Relaxed structures from a DFT study of interstitial H at the coincidence interface of B20 CoSi(001) with N-terminated TiN(111)

They can include metastable forms and reference structures, such as a clean host or a free molecule. Learned potentials proposed many of the starting structures, and made any amorphous part.

A slab (Co72HN60Si72Ti45, net moment 2 μB), relaxed in r2SCAN with the first 54 atoms held:
250
Lattice="8.7644 0 0 -4.3822 13.1466 0 0 0 33.54" pbc="T T F"
Ti 0.09 1.75 12.358
Ti 4.493 4.379 12.439
Ti 5.977 6.956 12.363
Ti 0.124 12.297 12.391
Ti 3.074 1.722 12.526
Ti 6.015 1.684 12.485
Ti -1.369 4.309 12.524
Ti 1.597 4.384 12.499
Ti 3.064 6.923 12.493
Ti 0.034 7.047 12.517
Ti 1.582 9.596 12.526
Ti 4.477 9.56 12.533
Ti -2.784 12.291 12.535
Ti -1.312 9.662 12.608
Ti 3.059 12.15 12.653
N 1.532 2.603 13.435
N 5.948 5.239 13.408
N 1.576 13.132 13.424
N 3.077 0.031 13.474
N 4.574 2.638 13.506
N 7.462 2.602 13.509
N 3.011 5.203 13.504
N 0.084 5.272 13.478
N 4.559 7.703 13.53
N 0.142 0.105 13.58
N -1.406 7.953 13.558
N 3.033 10.432 13.644
N 0.186 10.664 13.57
N 1.567 7.877 13.677
N -2.846 10.471 13.704
Co 2.188 0.262 15.104
Si 5.294 2.733 15.118
Si 1.304 2.799 15.143
Si 5.327 7.133 15.095
Co -2.133 9.058 15.113
Co 2.132 9.245 15.105
Si 0.887 11.247 15.142
Co 6.234 0.248 15.21
Si -0.209 4.94 15.222
Co 2.172 4.979 15.244
Co 6.237 5.01 15.233
Si 1.281 7.085 15.272
Si -3.098 11.272 15.275
Si 8.546 0.301 15.36
Co 7.627 2.656 15.5
Co 3.392 11.308 16.004
Si 4.17 0.264 16.083
Si 4.188 4.735 16.123
Si -0.113 9.065 16.114
Si 4.215 9.076 16.132
Co -0.956 6.961 16.166
Co 3.294 2.582 16.253
Co 3.347 6.999 16.317
Co -1.056 11.274 16.318
H 0.133 5.314 5.44
N 0.122 0.022 6.529
N 3.044 0.027 6.525
N 5.962 0.026 6.521
N 1.571 2.662 6.51
N 4.502 2.676 6.503
N 7.437 2.663 6.504
N 0.123 5.297 6.46
N 3.026 5.32 6.515
N 5.975 5.322 6.507
N -1.344 7.921 6.535
N 1.588 7.917 6.544
N 4.499 7.939 6.535
N 0.122 10.541 6.542
N 3.042 10.547 6.548
N -2.801 10.55 6.546
Ti 1.582 0.933 7.286
Ti 7.424 0.934 7.282
Ti 4.504 0.95 7.274
Ti 0.123 3.516 7.311
Ti 3.043 3.591 7.274
Ti 5.963 3.591 7.263
Ti 4.502 6.221 7.291
Ti -1.384 6.251 7.337
Ti -2.811 8.843 7.325
Ti 0.122 8.836 7.32
Ti 3.048 8.845 7.334
Ti -1.339 11.457 7.31
Ti 1.581 11.461 7.312
Ti 4.502 11.457 7.328
Ti 1.624 6.249 7.354
N 3.043 1.748 8.812
N 5.964 1.744 8.805
N 0.12 1.757 8.8
N -1.336 4.376 8.793
N 1.576 4.376 8.804
N 4.5 4.379 8.791
N 0.118 7.001 8.824
N 3.032 7.008 8.821
N 5.971 7.012 8.806
N -1.335 9.636 8.849
N 4.504 9.638 8.846
N -2.801 12.26 8.843
N 0.123 12.251 8.833
N 3.046 12.255 8.833
N 1.575 9.629 8.86
Ti 3.029 -0.001 9.939
Ti 1.583 2.631 9.931
Ti 4.503 2.63 9.935
Ti 7.415 2.661 9.901
Ti 3.041 5.261 9.947
Ti 5.958 5.283 9.937
Ti 1.608 13.141 9.949
Ti 0.119 5.279 9.976
Ti -1.333 7.92 9.972
Ti 1.582 7.895 10.02
Ti 4.484 7.889 9.994
Ti -2.806 10.496 10.021
Ti 0.126 10.523 9.973
Ti 3.053 10.497 10.021
Ti -4.267 13.123 9.986
N 0.107 3.503 11.146
N 5.969 3.492 11.142
N 1.593 0.862 11.187
N 4.506 0.896 11.165
N 7.427 0.865 11.154
N 3.038 3.494 11.171
N -1.326 6.142 11.164
N 1.56 6.132 11.206
N 4.488 6.109 11.167
N -2.798 8.782 11.223
N 0.11 8.781 11.247
N -1.352 11.395 11.215
N 1.609 11.383 11.208
N 3.036 8.732 11.257
N 4.5 11.371 11.268
Co 1.008 1.595 17.077
Co 5.558 1.697 17.28
Si 6.506 3.892 17.303
Si 1.96 3.914 17.408
Co 1.143 6.014 17.409
Si -2.33 8.254 17.446
Co -3.235 10.38 17.394
Co 1.186 10.422 17.412
Si 2.046 12.642 17.381
Si -2.401 12.691 17.405
Co 5.551 6.049 17.46
Si 2.024 8.308 17.489
Si 7.748 1.696 18.061
Si -0.957 6.026 18.233
Si 3.407 1.667 18.256
Co 4.328 3.821 18.327
Si 3.412 6.059 18.331
Si -0.956 10.438 18.341
Si 3.385 10.484 18.255
Co -0.092 12.607 18.332
Co 4.275 12.584 18.307
Co -0.115 3.782 18.351
Co -0.088 8.191 18.352
Co 4.299 8.22 18.369
Co 6.48 0.381 19.542
Co 2.059 0.376 19.566
Si 1.199 2.48 19.608
Si 5.617 2.483 19.592
Co 2.075 4.725 19.586
Co 6.479 4.724 19.556
Co -2.299 9.124 19.611
Co 2.081 9.141 19.622
Si -3.173 11.277 19.647
Si 1.219 11.288 19.648
Si 1.216 6.874 19.664
Si 5.61 6.881 19.668
Si 8.596 0.329 20.43
Si 4.223 0.323 20.451
Co 3.343 2.545 20.48
Co 7.721 2.56 20.487
Si -0.153 4.688 20.463
Si 4.228 4.681 20.465
Co -1.026 6.92 20.52
Co 3.353 6.929 20.529
Si -0.158 9.072 20.487
Si 4.22 9.087 20.484
Co -1.028 11.325 20.523
Co 3.353 11.328 20.509
Co 1.157 1.634 21.777
Co 5.55 1.633 21.765
Si 2.032 3.865 21.833
Si 6.42 3.866 21.84
Co 1.162 6.009 21.799
Co 5.546 6.003 21.79
Si -2.346 8.256 21.849
Co -3.222 10.404 21.793
Co 1.159 10.408 21.793
Si -2.354 12.646 21.832
Si 2.038 12.651 21.827
Si 2.035 8.258 21.85
Si 3.406 1.684 22.636
Si 7.787 1.683 22.639
Co -0.108 3.823 22.706
Co 4.274 3.822 22.7
Si -0.975 6.061 22.656
Si 3.408 6.061 22.658
Co -0.107 8.21 22.715
Co 4.275 8.21 22.713
Si -0.979 10.453 22.659
Si 3.404 10.455 22.654
Co -0.106 12.598 22.698
Co 4.274 12.599 22.699
Co 2.094 0.376 23.975
Co 6.476 0.374 23.977
Si 1.203 2.509 24.048
Si 5.585 2.508 24.045
Co 2.094 4.75 23.981
Co 6.475 4.752 23.982
Co -2.288 9.138 23.988
Co 2.093 9.141 23.985
Si 1.204 6.891 24.057
Si 5.587 6.892 24.055
Si -3.18 11.28 24.052
Si 1.203 11.282 24.053
Si 4.219 0.31 24.861
Si 8.6 0.31 24.862
Co 3.338 2.535 24.869
Co 7.719 2.536 24.871
Si -0.162 4.688 24.867
Si 4.221 4.687 24.865
Co -1.044 6.917 24.879
Co 3.339 6.917 24.878
Si -0.164 9.074 24.871
Si 4.219 9.074 24.869
Co -1.045 11.304 24.876
Co 3.338 11.303 24.875
Co 1.198 1.604 26.149
Co 5.58 1.605 26.149
Co 1.198 5.984 26.155
Co 5.58 5.985 26.155
Co -3.186 10.371 26.155
Co 1.197 10.371 26.154
Si 2.07 3.838 26.415
Si 6.452 3.838 26.415
Si -2.314 8.223 26.417
Si 2.068 8.222 26.418
Si -2.313 12.606 26.416
Si 2.068 12.607 26.415
Si 3.438 1.607 27.033
Si 7.819 1.607 27.034
Co -0.124 3.778 26.99
Co 4.258 3.778 26.99
Si -0.944 5.986 27.039
Si 3.438 5.986 27.038
Co -0.126 8.162 26.994
Co 4.256 8.162 26.993
Si -0.945 10.373 27.038
Si 3.437 10.372 27.038
Co -0.125 12.547 26.989
Co 4.257 12.546 26.99

A slab (Co72HN60Si72Ti45, net moment 1.8 μB), relaxed in r2SCAN with the first 54 atoms held:
250
Lattice="8.7644 0 0 -4.3822 13.1466 0 0 0 33.54" pbc="T T F"
Ti 0.09 1.75 12.358
Ti 4.493 4.379 12.439
Ti 5.977 6.956 12.363
Ti 0.124 12.297 12.391
Ti 3.074 1.722 12.526
Ti 6.015 1.684 12.485
Ti -1.369 4.309 12.524
Ti 1.597 4.384 12.499
Ti 3.064 6.923 12.493
Ti 0.034 7.047 12.517
Ti 1.582 9.596 12.526
Ti 4.477 9.56 12.533
Ti -2.784 12.291 12.535
Ti -1.312 9.662 12.608
Ti 3.059 12.15 12.653
N 1.532 2.603 13.435
N 5.948 5.239 13.408
N 1.576 13.132 13.424
N 3.077 0.031 13.474
N 4.574 2.638 13.506
N 7.462 2.602 13.509
N 3.011 5.203 13.504
N 0.084 5.272 13.478
N 4.559 7.703 13.53
N 0.142 0.105 13.58
N -1.406 7.953 13.558
N 3.033 10.432 13.644
N 0.186 10.664 13.57
N 1.567 7.877 13.677
N -2.846 10.471 13.704
Co 2.188 0.262 15.104
Si 5.294 2.733 15.118
Si 1.304 2.799 15.143
Si 5.327 7.133 15.095
Co -2.133 9.058 15.113
Co 2.132 9.245 15.105
Si 0.887 11.247 15.142
Co 6.234 0.248 15.21
Si -0.209 4.94 15.222
Co 2.172 4.979 15.244
Co 6.237 5.01 15.233
Si 1.281 7.085 15.272
Si -3.098 11.272 15.275
Si 8.546 0.301 15.36
Co 7.627 2.656 15.5
Co 3.392 11.308 16.004
Si 4.17 0.264 16.083
Si 4.188 4.735 16.123
Si -0.113 9.065 16.114
Si 4.215 9.076 16.132
Co -0.956 6.961 16.166
Co 3.294 2.582 16.253
Co 3.347 6.999 16.317
Co -1.056 11.274 16.318
N 0.122 0.019 6.531
N 3.041 0.024 6.529
N 5.964 0.023 6.524
N 1.582 2.66 6.504
N 4.501 2.66 6.503
N 7.425 2.66 6.5
N 0.123 5.303 6.514
N 3.039 5.302 6.512
N 5.963 5.304 6.503
N -1.339 7.933 6.531
N 1.583 7.929 6.54
N 4.499 7.932 6.536
N -2.802 10.548 6.55
N 0.122 10.547 6.544
N 3.043 10.545 6.552
Ti 1.578 0.945 7.276
Ti 4.504 0.942 7.272
Ti 7.427 0.944 7.271
Ti 0.122 3.58 7.26
Ti 3.042 3.581 7.263
Ti 5.962 3.581 7.252
Ti -1.341 6.21 7.279
Ti 1.58 6.208 7.294
Ti 4.502 6.206 7.28
Ti -2.804 8.828 7.312
Ti 0.122 8.828 7.309
Ti 3.041 8.83 7.323
Ti -1.34 11.454 7.306
Ti 1.582 11.457 7.309
Ti 4.502 11.453 7.323
N 0.121 1.744 8.816
N 3.042 1.744 8.82
N 5.964 1.74 8.814
N -1.343 4.371 8.8
N 1.582 4.37 8.813
N 4.499 4.379 8.802
N 0.119 7.014 8.837
N 3.034 7.01 8.837
N 5.969 7.015 8.82
N 0.123 12.25 8.842
N 3.046 12.25 8.844
N -1.337 9.639 8.859
N 1.577 9.632 8.869
N 4.504 9.638 8.858
N -2.802 12.254 8.855
Ti 3.027 -0.001 9.935
Ti 1.578 2.636 9.912
Ti 4.504 2.636 9.935
Ti 7.42 2.665 9.882
Ti 3.038 5.275 9.928
Ti 5.96 5.293 9.919
Ti 1.61 13.14 9.945
Ti 0.119 5.29 9.973
Ti -1.337 7.915 9.954
Ti 1.584 7.894 10.007
Ti 4.484 7.901 9.986
Ti -2.807 10.495 10.02
Ti 0.126 10.519 9.97
Ti 3.052 10.495 10.022
Ti -4.268 13.119 9.984
N 0.106 3.502 11.142
N 5.969 3.494 11.139
N 1.592 0.862 11.187
N 4.505 0.898 11.166
N 7.428 0.864 11.156
N 3.038 3.496 11.169
N -1.326 6.143 11.161
N 1.559 6.131 11.203
N 4.488 6.107 11.163
N -2.799 8.778 11.224
N 0.11 8.78 11.246
N -1.351 11.395 11.216
N 1.608 11.383 11.21
N 3.035 8.729 11.258
N 4.5 11.37 11.272
Co 1.008 1.594 17.075
Co 5.558 1.697 17.28
Si 6.506 3.891 17.302
Si 1.96 3.914 17.408
Co 1.144 6.014 17.408
Si -2.329 8.254 17.446
Co -3.235 10.38 17.394
Co 1.186 10.422 17.412
Si 2.045 12.642 17.381
Si -2.401 12.691 17.405
Co 5.551 6.049 17.459
Si 2.024 8.308 17.489
Si 7.749 1.696 18.06
Si -0.956 6.025 18.232
Si 3.408 1.666 18.256
Co -0.115 3.781 18.35
Co 4.329 3.821 18.327
Si 3.412 6.058 18.331
Si -0.955 10.437 18.341
Si 3.386 10.484 18.254
Co -0.092 12.607 18.333
Co 4.275 12.584 18.307
Co -0.087 8.19 18.352
Co 4.3 8.219 18.368
Co 6.48 0.38 19.542
Co 2.058 0.376 19.567
Si 1.198 2.48 19.609
Si 5.617 2.483 19.591
Co 2.075 4.724 19.586
Co 6.479 4.723 19.555
Co -2.298 9.124 19.612
Co 2.083 9.14 19.622
Si -3.173 11.276 19.647
Si 1.22 11.287 19.648
Si 1.217 6.874 19.664
Si 5.611 6.88 19.667
Si 8.596 0.328 20.431
Si 4.222 0.322 20.451
Co 3.342 2.544 20.479
Co 7.722 2.559 20.486
Si -0.152 4.687 20.462
Si 4.228 4.681 20.464
Co -1.024 6.919 20.519
Co 3.354 6.928 20.527
Si -0.155 9.071 20.487
Si 4.221 9.087 20.482
Co -1.028 11.324 20.522
Co 3.353 11.328 20.509
Co 1.156 1.633 21.777
Co 5.549 1.635 21.763
Si 2.031 3.863 21.833
Si 6.419 3.866 21.838
Co 1.164 6.009 21.8
Co 5.548 6.002 21.788
Si -2.342 8.255 21.845
Co -3.221 10.404 21.794
Co 1.165 10.407 21.793
Si -2.356 12.645 21.832
Si 2.034 12.65 21.823
Si 2.037 8.258 21.852
Si 3.403 1.682 22.635
Si 7.786 1.684 22.636
Co -0.108 3.821 22.705
Co 4.271 3.821 22.698
Si -0.973 6.06 22.655
Si 3.409 6.058 22.656
Co -0.104 8.21 22.716
Co 4.277 8.205 22.706
Si -0.975 10.451 22.654
Si 3.406 10.453 22.656
Co -0.108 12.596 22.697
Co 4.269 12.594 22.704
Co 2.092 0.372 23.98
Co 6.474 0.373 23.972
Si 5.584 2.51 24.037
Co 2.095 4.748 23.983
Co 6.477 4.75 23.981
Co -2.279 9.134 23.982
Co 2.107 9.139 23.994
Si -3.171 11.281 24.046
Si 1.208 11.275 24.048
Si 1.2 2.506 24.05
Si 1.209 6.891 24.057
Si 5.592 6.888 24.05
Si 4.242 9.062 24.849
Si 4.215 0.311 24.856
Si 8.596 0.305 24.857
Co 3.333 2.533 24.872
Co 7.719 2.534 24.87
Si -0.162 4.686 24.865
Si 4.222 4.683 24.864
Co -1.04 6.917 24.878
Co 3.344 6.917 24.881
Si -0.155 9.073 24.874
Co -1.035 11.3 24.873
Co 3.347 11.31 24.908
Co 5.573 1.617 26.141
Co -3.178 10.372 26.135
Co 1.177 1.578 26.156
Co 1.197 5.981 26.156
Co 5.578 5.984 26.152
Co 1.211 10.376 26.162
Si 2.045 12.644 26.334
Si 2.07 3.832 26.421
Si 6.454 3.844 26.418
Si -2.309 8.225 26.415
Si 2.065 8.206 26.423
Si -2.311 12.597 26.421
Si 3.434 1.606 27.035
Si 7.797 1.627 27.043
Co -0.122 3.781 26.99
Co 4.256 3.777 26.992
Si -0.946 5.986 27.038
Si 3.437 5.985 27.038
Co -0.125 8.161 26.999
Co 4.26 8.163 26.992
Si 3.435 10.335 27.025
Si -0.938 10.372 27.036
Co -0.122 12.548 26.987
Co 4.244 12.55 27.068
H 3.582 11.52 28.196

A slab (Co72HN60Si72Ti45, net moment 2.9 μB), relaxed in r2SCAN with the first 54 atoms held:
250
Lattice="8.7644 0 0 -4.3822 13.1466 0 0 0 33.54" pbc="T T F"
Ti 0.09 1.75 12.358
Ti 4.493 4.379 12.439
Ti 5.977 6.956 12.363
Ti 0.124 12.297 12.391
Ti 3.074 1.722 12.526
Ti 6.015 1.684 12.485
Ti -1.369 4.309 12.524
Ti 1.597 4.384 12.499
Ti 3.064 6.923 12.493
Ti 0.034 7.047 12.517
Ti 1.582 9.596 12.526
Ti 4.477 9.56 12.533
Ti -2.784 12.291 12.535
Ti -1.312 9.662 12.608
Ti 3.059 12.15 12.653
N 1.532 2.603 13.435
N 5.948 5.239 13.408
N 1.576 13.132 13.424
N 3.077 0.031 13.474
N 4.574 2.638 13.506
N 7.462 2.602 13.509
N 3.011 5.203 13.504
N 0.084 5.272 13.478
N 4.559 7.703 13.53
N 0.142 0.105 13.58
N -1.406 7.953 13.558
N 3.033 10.432 13.644
N 0.186 10.664 13.57
N 1.567 7.877 13.677
N -2.846 10.471 13.704
Co 2.188 0.262 15.104
Si 5.294 2.733 15.118
Si 1.304 2.799 15.143
Si 5.327 7.133 15.095
Co -2.133 9.058 15.113
Co 2.132 9.245 15.105
Si 0.887 11.247 15.142
Co 6.234 0.248 15.21
Si -0.209 4.94 15.222
Co 2.172 4.979 15.244
Co 6.237 5.01 15.233
Si 1.281 7.085 15.272
Si -3.098 11.272 15.275
Si 8.546 0.301 15.36
Co 7.627 2.656 15.5
Co 3.392 11.308 16.004
Si 4.17 0.264 16.083
Si 4.188 4.735 16.123
Si -0.113 9.065 16.114
Si 4.215 9.076 16.132
Co -0.956 6.961 16.166
Co 3.294 2.582 16.253
Co 3.347 6.999 16.317
Co -1.056 11.274 16.318
N 0.122 0.02 6.531
N 3.042 0.025 6.529
N 5.964 0.024 6.524
N 1.582 2.661 6.505
N 4.502 2.661 6.503
N 7.426 2.661 6.5
N 0.123 5.304 6.514
N 3.039 5.303 6.512
N 5.963 5.305 6.503
N -1.339 7.934 6.531
N 1.583 7.93 6.54
N 4.499 7.933 6.536
N -2.802 10.549 6.549
N 0.122 10.549 6.544
N 3.043 10.546 6.552
Ti 1.579 0.946 7.276
Ti 4.505 0.943 7.272
Ti 7.427 0.946 7.271
Ti 0.122 3.581 7.26
Ti 3.042 3.582 7.263
Ti 5.963 3.582 7.252
Ti -1.34 6.212 7.279
Ti 1.58 6.21 7.294
Ti 4.503 6.208 7.28
Ti -2.804 8.829 7.312
Ti 0.122 8.829 7.309
Ti 3.042 8.831 7.323
Ti -1.34 11.455 7.306
Ti 1.583 11.458 7.309
Ti 4.502 11.454 7.323
N 0.121 1.744 8.816
N 3.042 1.744 8.82
N 5.964 1.741 8.814
N -1.342 4.372 8.8
N 1.583 4.37 8.813
N 4.5 4.379 8.802
N 0.119 7.014 8.837
N 3.034 7.011 8.837
N 5.969 7.016 8.82
N 0.123 12.251 8.841
N 3.046 12.251 8.844
N -1.337 9.64 8.859
N 1.577 9.632 8.869
N 4.504 9.639 8.858
N -2.802 12.255 8.854
Ti 3.027 -0.001 9.935
Ti 1.578 2.637 9.912
Ti 4.504 2.636 9.935
Ti 7.42 2.665 9.882
Ti 3.038 5.276 9.928
Ti 5.96 5.293 9.919
Ti 1.61 13.14 9.945
Ti 0.119 5.291 9.973
Ti -1.337 7.916 9.954
Ti 1.584 7.895 10.007
Ti 4.485 7.901 9.986
Ti -2.807 10.495 10.02
Ti 0.127 10.52 9.97
Ti 3.053 10.496 10.022
Ti -4.267 13.119 9.984
N 0.106 3.502 11.142
N 5.969 3.494 11.139
N 1.592 0.863 11.187
N 4.505 0.898 11.166
N 7.428 0.864 11.156
N 3.038 3.496 11.169
N -1.326 6.144 11.161
N 1.559 6.131 11.203
N 4.488 6.108 11.163
N -2.799 8.778 11.224
N 0.11 8.78 11.246
N -1.351 11.396 11.216
N 1.608 11.383 11.21
N 3.036 8.729 11.258
N 4.5 11.371 11.272
Co 1.008 1.594 17.076
Co 5.559 1.698 17.279
Si 6.507 3.892 17.303
Si 1.961 3.914 17.409
Co 1.144 6.014 17.409
Si -2.329 8.254 17.446
Co -3.235 10.38 17.394
Co 1.186 10.422 17.412
Si 2.046 12.642 17.381
Si -2.401 12.691 17.405
Co 5.551 6.049 17.459
Si 2.024 8.308 17.489
Si 7.749 1.697 18.059
Si -0.956 6.026 18.232
Si 3.409 1.666 18.256
Co 4.329 3.821 18.327
Si 3.412 6.059 18.331
Si -0.955 10.438 18.341
Si 3.385 10.484 18.255
Co -0.091 12.607 18.332
Co 4.275 12.583 18.308
Co -0.115 3.782 18.35
Co -0.087 8.191 18.352
Co 4.3 8.22 18.369
Co 6.481 0.381 19.541
Co 2.06 0.376 19.565
Si 1.2 2.48 19.607
Si 5.618 2.483 19.59
Co 2.076 4.725 19.586
Co 6.479 4.724 19.556
Co -2.299 9.124 19.611
Co 2.082 9.14 19.622
Si -3.173 11.277 19.647
Si 1.22 11.287 19.648
Si 1.216 6.874 19.665
Si 5.61 6.881 19.668
Si 4.224 0.322 20.45
Si 8.596 0.329 20.43
Co 3.344 2.545 20.478
Co 7.723 2.561 20.486
Si -0.151 4.688 20.462
Si 4.229 4.681 20.465
Co -1.025 6.92 20.521
Co 3.354 6.928 20.529
Si -0.157 9.071 20.488
Si 4.22 9.087 20.484
Co -1.027 11.324 20.523
Co 3.352 11.328 20.511
Co 1.157 1.635 21.774
Co 5.551 1.634 21.762
Si 2.034 3.865 21.832
Si 6.421 3.866 21.841
Co 1.163 6.01 21.801
Co 5.546 6.002 21.79
Si -2.345 8.255 21.848
Co -3.223 10.404 21.792
Co 1.159 10.406 21.794
Si -2.354 12.646 21.829
Si 2.036 12.65 21.824
Si 2.035 8.258 21.852
Si 3.41 1.683 22.634
Si 7.788 1.685 22.638
Co -0.106 3.824 22.704
Co 4.276 3.822 22.701
Si -0.974 6.06 22.657
Si 3.408 6.06 22.659
Co -0.107 8.21 22.718
Co 4.275 8.208 22.712
Si -0.98 10.453 22.661
Si 3.404 10.455 22.658
Co -0.105 12.595 22.698
Co 4.274 12.599 22.7
Co 2.1 0.376 23.967
Co 6.48 0.373 23.967
Si 1.206 2.507 24.041
Si 5.587 2.503 24.047
Co 2.095 4.75 23.981
Co 6.476 4.751 23.983
Co -2.288 9.136 23.987
Co 2.094 9.14 23.99
Si 1.204 6.891 24.06
Si 5.587 6.891 24.056
Si -3.178 11.283 24.052
Si 1.203 11.28 24.055
Si 4.217 0.306 24.867
Si 8.607 0.303 24.867
Co 3.343 2.534 24.867
Co 7.718 2.53 24.871
Si -0.163 4.68 24.87
Si 4.221 4.687 24.866
Co -1.043 6.914 24.881
Co 3.337 6.918 24.883
Si -0.167 9.076 24.873
Si 4.221 9.072 24.866
Co -1.051 11.308 24.879
Co 3.343 11.311 24.876
Co 1.204 1.611 26.131
Co -3.184 10.367 26.146
Co 5.589 1.593 26.154
Co 1.193 5.977 26.157
Co 5.579 5.985 26.155
Co 1.195 10.373 26.159
Si 2.067 3.829 26.418
Si 6.448 3.833 26.407
Si -2.318 8.222 26.412
Si 2.063 8.222 26.421
Si 2.067 12.599 26.424
Si -2.338 12.598 26.49
Si 3.433 1.605 27.032
Si 7.842 1.557 27.035
Co -0.132 3.751 26.998
Co 4.258 3.775 26.987
Si -0.947 5.976 27.041
Si 3.436 5.982 27.041
Co -0.131 8.159 26.999
Co 4.25 8.165 27
Si -0.947 10.375 27.039
Si 3.439 10.384 27.044
Co -0.131 12.547 26.994
Co 4.24 12.508 27.002
H 4.495 12.795 28.429
